Relaxed point defects in VCu3Se4 (P-43m)

Each is one defect in a periodic cell, named by the atoms that it adds and removes. Nearby atoms may have rearranged, and its site needn't be the most stable one. Unless it was free, the lattice is the bulk crystal's, which may come from another functional.

One Se vacancy (Cu24Se31V8), relaxed in r2SCAN:
63
Lattice="11.1637 0 0 0 11.1637 0 0 0 11.1637" pbc="T T T"
Cu 2.713 0.007 0.007
V 5.521 0.026 0.026
Cu 8.297 0.001 0.001
Cu 0.007 2.713 0.007
Cu 5.554 2.802 0.015
V 0.026 5.521 0.026
Cu 8.389 5.526 0.048
Cu 2.802 5.554 0.015
V 5.586 5.586 0.023
Cu 0.001 8.297 0.001
Cu 5.526 8.389 0.048
Se 9.789 9.789 1.338
Se 6.91 1.366 1.366
Se 9.852 4.144 1.384
Se 4.24 4.24 1.398
Se 1.366 6.91 1.366
Se 6.95 6.95 1.358
Se 4.144 9.852 1.384
Cu 0.007 0.007 2.713
Cu 5.554 0.015 2.802
Cu 0.015 5.554 2.802
Cu 5.606 5.606 2.813
Se 9.852 1.384 4.144
Se 1.384 9.852 4.144
Se 4.24 1.398 4.24
Se 1.398 4.24 4.24
Se 6.958 4.248 4.248
Se 9.831 6.93 4.22
Se 4.248 6.958 4.248
Se 6.93 9.831 4.22
V 0.026 0.026 5.521
Cu 8.389 0.048 5.526
Cu 0.048 8.389 5.526
Cu 2.802 0.015 5.554
V 5.586 0.023 5.586
Cu 0.015 2.802 5.554
Cu 5.606 2.813 5.606
V 0.023 5.586 5.586
Cu 2.813 5.606 5.606
V 5.603 5.603 5.603
Cu 8.394 5.602 5.602
Cu 5.602 8.394 5.602
Se 1.366 1.366 6.91
Se 6.95 1.358 6.95
Se 9.831 4.22 6.93
Se 1.358 6.95 6.95
Se 4.22 9.831 6.93
Se 9.825 9.825 6.851
Se 4.248 4.248 6.958
Se 6.959 6.959 6.959
Cu 0.001 0.001 8.297
Cu 5.526 0.048 8.389
Cu 0.048 5.526 8.389
Cu 5.602 5.602 8.394
Se 9.789 1.338 9.789
Se 6.93 4.22 9.831
Se 4.22 6.93 9.831
Se 9.825 6.851 9.825
Se 1.338 9.789 9.789
Se 6.851 9.825 9.825
Se 4.144 1.384 9.852
Se 1.384 4.144 9.852
V 11.024 11.024 11.024
